Relaxed structures from a DFT study of Al(acac)(CH3)2 adsorbed on Ru(10-15)

They can include metastable forms and reference structures, such as a clean host or a free molecule. Learned potentials proposed many of the starting structures, and made any amorphous part.

A slab (AlC7H13O2Ru100), relaxed in rev-vdW-DF2 with the first 50 atoms held:
123
Lattice="14.2115 0 0 -6.4626 11.9131 0 0 0 25" pbc="T T F"
Ru 7.378 0.919 6
Ru 6.086 3.301 6
Ru 4.793 5.684 6
Ru 3.501 8.067 6
Ru 2.208 10.449 6
Ru 0.273 0.148 6.134
Ru -1.02 2.53 6.134
Ru -2.312 4.913 6.134
Ru -3.605 7.296 6.134
Ru -4.897 9.678 6.134
Ru 4.793 1.058 6.803
Ru 3.501 3.441 6.803
Ru 2.208 5.824 6.803
Ru 0.916 8.206 6.803
Ru -0.377 10.589 6.803
Ru 11.899 0.287 6.937
Ru 10.607 2.67 6.937
Ru 9.314 5.053 6.937
Ru 8.022 7.435 6.937
Ru 6.729 9.818 6.937
Ru 2.208 1.198 7.607
Ru 0.916 3.581 7.607
Ru -0.377 5.963 7.607
Ru -1.669 8.346 7.607
Ru -2.962 10.729 7.607
Ru 9.314 0.427 7.741
Ru 8.022 2.81 7.741
Ru 6.729 5.192 7.741
Ru 5.437 7.575 7.741
Ru 4.144 9.957 7.741
Ru -0.377 1.338 8.411
Ru -1.669 3.72 8.411
Ru -2.962 6.103 8.411
Ru -4.254 8.485 8.411
Ru -5.547 10.868 8.411
Ru 6.729 0.567 8.544
Ru 5.437 2.949 8.544
Ru 4.144 5.332 8.544
Ru 2.852 7.714 8.544
Ru 1.559 10.097 8.544
Ru 11.25 1.477 9.214
Ru 9.957 3.86 9.214
Ru 8.665 6.242 9.214
Ru 7.372 8.625 9.214
Ru 6.08 11.008 9.214
Ru 4.144 0.706 9.348
Ru 2.852 3.089 9.348
Ru 1.559 5.471 9.348
Ru 0.267 7.854 9.348
Ru -1.026 10.237 9.348
Ru 8.674 1.619 10.019
Ru 7.361 4.009 10.011
Ru 6.088 6.388 10.011
Ru 4.797 8.766 10.015
Ru 3.487 11.124 10.022
Ru 1.576 0.843 10.114
Ru 0.27 3.234 10.123
Ru -1.02 5.61 10.123
Ru -2.316 7.991 10.116
Ru -3.603 10.377 10.118
Ru 6.076 1.764 10.796
Ru 4.786 4.142 10.801
Ru 3.497 6.523 10.799
Ru 2.196 8.906 10.789
Ru 0.92 11.28 10.78
Ru 11.869 3.374 10.939
Ru 9.293 8.124 10.938
Ru 8.003 10.506 10.94
Ru 13.183 0.989 10.951
Ru 10.596 5.729 10.964
Ru 2.187 4.265 11.649
Ru -0.418 9.008 11.626
Ru -1.713 11.431 11.624
Ru 10.63 1.086 11.68
Ru 3.494 1.877 11.653
Ru 9.272 3.534 11.697
Ru 7.998 5.882 11.736
Ru 0.888 6.637 11.668
Ru 6.706 8.263 11.747
Ru 5.42 10.638 11.733
Ru 0.949 2.038 12.308
Ru -1.717 6.78 12.35
Ru -3.008 9.161 12.335
Ru -4.297 11.541 12.334
Ru -0.433 4.392 12.355
Ru 7.983 1.256 12.492
Ru 6.651 3.644 12.48
Ru 5.388 6.018 12.475
Ru 4.086 8.407 12.474
Ru 2.792 10.824 12.585
Ru 9.985 6.989 13.094
Ru 8.705 9.342 13.094
Ru 7.436 11.766 13.121
Ru 12.654 2.133 13.158
Ru 4.185 3.837 13.238
Ru 11.297 4.582 13.189
Ru 2.906 6.189 13.23
Ru 1.592 8.517 13.228
Ru 0.241 10.842 13.236
Ru 5.473 1.393 13.29
Al 10.149 2.399 13.825
O 8.923 1.253 14.535
C 2.56 11.754 14.671
H 4.702 11.562 14.944
C 13.345 1.209 14.984
H 13.965 0.234 15.052
C 1.281 11.165 15.135
O 6.123 1.136 15.158
C 10.384 4.163 15.175
H 9.6 4.93 15.261
C -0.028 11.747 15.296
H -0.176 1.947 15.42
C 3.772 11.324 15.473
H 3.757 10.238 15.644
H -2.062 11.106 15.622
H 12.515 1.014 15.677
H 11.291 4.456 15.729
H 1.411 10.215 15.665
H 9.983 3.298 15.756
H -0.844 9.869 16.055
C -1.065 10.946 16.057
H 3.764 11.837 16.457
H -1.09 11.301 17.102

A slab (AlC7H13O2Ru100), relaxed in rev-vdW-DF2 with the first 50 atoms held:
123
Lattice="14.2115 0 0 -6.4626 11.9131 0 0 0 25" pbc="T T F"
Ru 7.378 0.919 6
Ru 6.086 3.301 6
Ru 4.793 5.684 6
Ru 3.501 8.067 6
Ru 2.208 10.449 6
Ru 0.273 0.148 6.134
Ru -1.02 2.53 6.134
Ru -2.312 4.913 6.134
Ru -3.605 7.296 6.134
Ru -4.897 9.678 6.134
Ru 4.793 1.058 6.803
Ru 3.501 3.441 6.803
Ru 2.208 5.824 6.803
Ru 0.916 8.206 6.803
Ru -0.377 10.589 6.803
Ru 11.899 0.287 6.937
Ru 10.607 2.67 6.937
Ru 9.314 5.053 6.937
Ru 8.022 7.435 6.937
Ru 6.729 9.818 6.937
Ru 2.208 1.198 7.607
Ru 0.916 3.581 7.607
Ru -0.377 5.963 7.607
Ru -1.669 8.346 7.607
Ru -2.962 10.729 7.607
Ru 9.314 0.427 7.741
Ru 8.022 2.81 7.741
Ru 6.729 5.192 7.741
Ru 5.437 7.575 7.741
Ru 4.144 9.957 7.741
Ru -0.377 1.338 8.411
Ru -1.669 3.72 8.411
Ru -2.962 6.103 8.411
Ru -4.254 8.485 8.411
Ru -5.547 10.868 8.411
Ru 6.729 0.567 8.544
Ru 5.437 2.949 8.544
Ru 4.144 5.332 8.544
Ru 2.852 7.714 8.544
Ru 1.559 10.097 8.544
Ru 11.25 1.477 9.214
Ru 9.957 3.86 9.214
Ru 8.665 6.242 9.214
Ru 7.372 8.625 9.214
Ru 6.08 11.008 9.214
Ru 4.144 0.706 9.348
Ru 2.852 3.089 9.348
Ru 1.559 5.471 9.348
Ru 0.267 7.854 9.348
Ru -1.026 10.237 9.348
Ru 8.679 1.619 10.011
Ru 7.374 3.996 10.007
Ru 6.086 6.388 10.041
Ru 4.782 8.76 9.998
Ru 3.5 11.156 10.007
Ru 1.575 0.861 10.12
Ru 0.276 3.234 10.119
Ru -1.019 5.616 10.112
Ru -2.307 7.998 10.121
Ru -3.599 10.386 10.124
Ru 6.082 1.757 10.801
Ru 4.791 4.143 10.807
Ru 3.502 6.528 10.809
Ru 2.204 8.904 10.799
Ru 0.905 11.284 10.799
Ru 13.178 0.975 10.935
Ru 11.875 3.362 10.934
Ru 10.585 5.758 10.946
Ru 8.006 10.51 10.944
Ru 9.297 8.123 10.962
Ru 2.179 4.269 11.64
Ru -0.401 9.032 11.645
Ru -1.69 11.416 11.644
Ru 10.588 1.112 11.747
Ru 3.477 1.891 11.653
Ru 9.291 3.496 11.738
Ru 8.029 5.857 11.709
Ru 0.888 6.644 11.652
Ru 6.721 8.297 11.702
Ru 5.404 10.637 11.716
Ru 0.872 2.062 12.318
Ru -0.426 4.399 12.333
Ru -1.704 6.775 12.338
Ru -2.968 9.125 12.326
Ru -4.288 11.554 12.352
Ru 7.976 1.24 12.473
Ru 6.683 3.597 12.473
Ru 4.075 8.401 12.477
Ru 2.801 10.774 12.469
Ru 5.413 6.017 12.572
Ru 12.571 2.222 13.084
Ru 11.306 4.555 13.087
Ru 8.755 9.413 13.146
Ru 5.489 1.421 13.234
Ru 4.173 3.766 13.237
Ru 2.85 6.203 13.235
Ru 10 6.953 13.163
Ru 1.598 8.581 13.233
Ru 0.311 10.965 13.234
Ru 7.357 11.756 13.153
Al 7.454 7.201 13.981
O -4.508 10.882 14.436
H 5.111 5.733 14.715
H 4.942 9.128 14.779
H 2.283 1.555 14.865
O 7.623 8.927 14.895
C -5.477 11.742 14.907
C 6.086 6.167 15.062
C 9.319 6.513 15.183
C 6.864 10.009 15.163
C 7.44 11.283 15.343
H 9.263 5.43 15.365
C 1.56 1.072 15.541
H 6.625 5.322 15.518
H 10.308 6.898 15.505
C 5.451 9.737 15.552
H 4.88 10.665 15.679
H 0.773 1.795 15.793
H 5.776 6.89 15.835
H 13.286 0.102 15.871
H 8.619 7.018 15.877
H 2.096 0.789 16.464
H 5.429 9.157 16.491

A slab (AlC7H13O2Ru100), relaxed in rev-vdW-DF2 with the first 50 atoms held:
123
Lattice="14.2115 0 0 -6.4626 11.9131 0 0 0 25" pbc="T T F"
Ru 7.378 0.919 6
Ru 6.086 3.301 6
Ru 4.793 5.684 6
Ru 3.501 8.067 6
Ru 2.208 10.449 6
Ru 0.273 0.148 6.134
Ru -1.02 2.53 6.134
Ru -2.312 4.913 6.134
Ru -3.605 7.296 6.134
Ru -4.897 9.678 6.134
Ru 4.793 1.058 6.803
Ru 3.501 3.441 6.803
Ru 2.208 5.824 6.803
Ru 0.916 8.206 6.803
Ru -0.377 10.589 6.803
Ru 11.899 0.287 6.937
Ru 10.607 2.67 6.937
Ru 9.314 5.053 6.937
Ru 8.022 7.435 6.937
Ru 6.729 9.818 6.937
Ru 2.208 1.198 7.607
Ru 0.916 3.581 7.607
Ru -0.377 5.963 7.607
Ru -1.669 8.346 7.607
Ru -2.962 10.729 7.607
Ru 9.314 0.427 7.741
Ru 8.022 2.81 7.741
Ru 6.729 5.192 7.741
Ru 5.437 7.575 7.741
Ru 4.144 9.957 7.741
Ru -0.377 1.338 8.411
Ru -1.669 3.72 8.411
Ru -2.962 6.103 8.411
Ru -4.254 8.485 8.411
Ru -5.547 10.868 8.411
Ru 6.729 0.567 8.544
Ru 5.437 2.949 8.544
Ru 4.144 5.332 8.544
Ru 2.852 7.714 8.544
Ru 1.559 10.097 8.544
Ru 11.25 1.477 9.214
Ru 9.957 3.86 9.214
Ru 8.665 6.242 9.214
Ru 7.372 8.625 9.214
Ru 6.08 11.008 9.214
Ru 4.144 0.706 9.348
Ru 2.852 3.089 9.348
Ru 1.559 5.471 9.348
Ru 0.267 7.854 9.348
Ru -1.026 10.237 9.348
Ru 8.674 1.628 10.006
Ru 7.376 4.004 10.025
Ru 6.091 6.384 10.013
Ru 4.793 8.769 10.006
Ru 3.501 11.15 10.008
Ru 1.57 0.852 10.131
Ru 0.276 3.23 10.119
Ru -1.017 5.618 10.108
Ru -2.303 7.999 10.116
Ru -3.597 10.383 10.121
Ru 6.073 1.75 10.774
Ru 4.771 4.129 10.816
Ru 3.493 6.524 10.798
Ru 2.203 8.901 10.795
Ru 0.912 11.293 10.792
Ru 13.166 0.987 10.923
Ru 11.869 3.368 10.934
Ru 10.583 5.742 10.934
Ru 8.005 10.496 10.929
Ru 9.287 8.132 10.951
Ru 2.178 4.268 11.645
Ru 10.575 1.12 11.738
Ru 3.491 1.887 11.663
Ru 9.289 3.5 11.746
Ru 7.999 5.89 11.739
Ru 0.89 6.65 11.656
Ru 6.703 8.262 11.729
Ru -0.395 9.036 11.651
Ru 5.419 10.653 11.717
Ru -1.686 11.44 11.651
Ru 0.829 2.045 12.338
Ru -0.423 4.405 12.327
Ru -1.71 6.786 12.325
Ru -2.961 9.136 12.309
Ru -4.33 11.546 12.356
Ru 8.009 1.238 12.462
Ru 6.651 3.597 12.487
Ru 5.384 6.001 12.475
Ru 4.096 8.387 12.472
Ru 2.801 10.766 12.469
Ru 12.558 2.238 13.08
Ru 11.291 4.598 13.088
Ru 10.026 6.946 13.086
Ru 7.316 11.708 13.094
Ru 2.899 6.213 13.233
Ru 1.614 8.581 13.235
Ru 8.766 9.349 13.183
Ru 0.345 10.952 13.229
Ru 5.54 1.409 13.334
Ru 4.163 3.85 13.288
Al 3.229 1.312 14.285
O -4.121 11.646 14.563
H -2.101 9.855 14.721
C -4.218 10.317 14.912
H 5.393 9.677 15.018
O 7.231 11.588 15.074
H 2.791 3.821 15.158
C 7.442 10.288 15.235
H 1.362 2.811 15.276
C 8.756 9.739 15.348
C 5.198 0.841 15.421
C 2.458 2.778 15.393
C -2.935 9.718 15.432
H 6.465 8.394 15.648
H -3.044 8.645 15.634
H -0.819 11.764 15.603
C 6.256 9.471 15.669
H 5.883 1.621 15.8
H 8.835 8.779 15.864
H 4.324 0.888 16.106
H -2.659 10.231 16.372
H 2.703 2.619 16.457
H 5.98 9.772 16.694

A slab (AlC7H13O2Ru100), relaxed in rev-vdW-DF2 with the first 50 atoms held:
123
Lattice="14.2115 0 0 -6.4626 11.9131 0 0 0 25" pbc="T T F"
Ru 7.378 0.919 6
Ru 6.086 3.301 6
Ru 4.793 5.684 6
Ru 3.501 8.067 6
Ru 2.208 10.449 6
Ru 0.273 0.148 6.134
Ru -1.02 2.53 6.134
Ru -2.312 4.913 6.134
Ru -3.605 7.296 6.134
Ru -4.897 9.678 6.134
Ru 4.793 1.058 6.803
Ru 3.501 3.441 6.803
Ru 2.208 5.824 6.803
Ru 0.916 8.206 6.803
Ru -0.377 10.589 6.803
Ru 11.899 0.287 6.937
Ru 10.607 2.67 6.937
Ru 9.314 5.053 6.937
Ru 8.022 7.435 6.937
Ru 6.729 9.818 6.937
Ru 2.208 1.198 7.607
Ru 0.916 3.581 7.607
Ru -0.377 5.963 7.607
Ru -1.669 8.346 7.607
Ru -2.962 10.729 7.607
Ru 9.314 0.427 7.741
Ru 8.022 2.81 7.741
Ru 6.729 5.192 7.741
Ru 5.437 7.575 7.741
Ru 4.144 9.957 7.741
Ru -0.377 1.338 8.411
Ru -1.669 3.72 8.411
Ru -2.962 6.103 8.411
Ru -4.254 8.485 8.411
Ru -5.547 10.868 8.411
Ru 6.729 0.567 8.544
Ru 5.437 2.949 8.544
Ru 4.144 5.332 8.544
Ru 2.852 7.714 8.544
Ru 1.559 10.097 8.544
Ru 11.25 1.477 9.214
Ru 9.957 3.86 9.214
Ru 8.665 6.242 9.214
Ru 7.372 8.625 9.214
Ru 6.08 11.008 9.214
Ru 4.144 0.706 9.348
Ru 2.852 3.089 9.348
Ru 1.559 5.471 9.348
Ru 0.267 7.854 9.348
Ru -1.026 10.237 9.348
Ru 8.672 1.62 10.036
Ru 7.361 4.008 10.008
Ru 6.087 6.389 10.009
Ru 4.8 8.766 10.007
Ru 3.501 11.143 10.014
Ru 1.572 0.844 10.113
Ru 0.269 3.232 10.122
Ru -1.019 5.606 10.124
Ru -2.305 7.994 10.119
Ru -3.599 10.38 10.117
Ru 6.079 1.764 10.774
Ru 4.787 4.14 10.794
Ru 3.493 6.522 10.792
Ru 2.194 8.903 10.793
Ru 0.91 11.281 10.798
Ru 11.871 3.374 10.942
Ru 9.294 8.123 10.937
Ru 8.01 10.504 10.938
Ru 13.18 0.986 10.955
Ru 10.594 5.731 10.96
Ru 3.487 1.879 11.646
Ru -1.689 11.416 11.639
Ru 10.609 1.093 11.722
Ru 9.27 3.539 11.703
Ru 2.181 4.264 11.651
Ru 7.995 5.881 11.736
Ru 0.882 6.649 11.657
Ru 6.708 8.264 11.744
Ru -0.41 9.044 11.661
Ru 5.418 10.644 11.729
Ru 0.935 2.038 12.314
Ru -1.715 6.776 12.349
Ru -3.006 9.159 12.334
Ru -4.298 11.544 12.333
Ru -0.426 4.378 12.357
Ru 7.953 1.25 12.508
Ru 6.656 3.643 12.47
Ru 5.387 6.009 12.47
Ru 4.097 8.388 12.468
Ru 2.846 10.728 12.46
Ru 9.986 6.989 13.091
Ru 8.713 9.34 13.09
Ru 7.439 11.759 13.12
Ru 12.633 2.123 13.158
Ru 4.177 3.845 13.229
Ru 11.293 4.576 13.18
Ru 2.902 6.197 13.228
Ru 1.617 8.542 13.224
Ru 5.415 1.419 13.263
Ru 0.33 10.905 13.333
Al 10.051 2.414 13.873
O 8.699 1.424 14.747
H 4.159 11.477 14.914
C 13.231 1.111 14.977
H 13.951 0.212 15.059
C 6.01 0.025 15.245
O 5.747 1.346 15.21
C 8.599 0.202 15.251
C 10.419 3.964 15.26
H 11.088 4.855 15.334
H -2.519 11.333 15.335
C 0.909 11.445 15.437
H -0.407 1.895 15.496
H 9.408 4.3 15.531
H 12.368 0.806 15.584
H -1.375 10.002 15.656
C 3.41 11.488 15.726
C -1.563 11.075 15.809
H 10.813 3.282 16.035
H 0.999 10.501 15.98
H 3.261 10.462 16.082
H 10.281 0.187 16.55
H -1.647 11.268 16.894
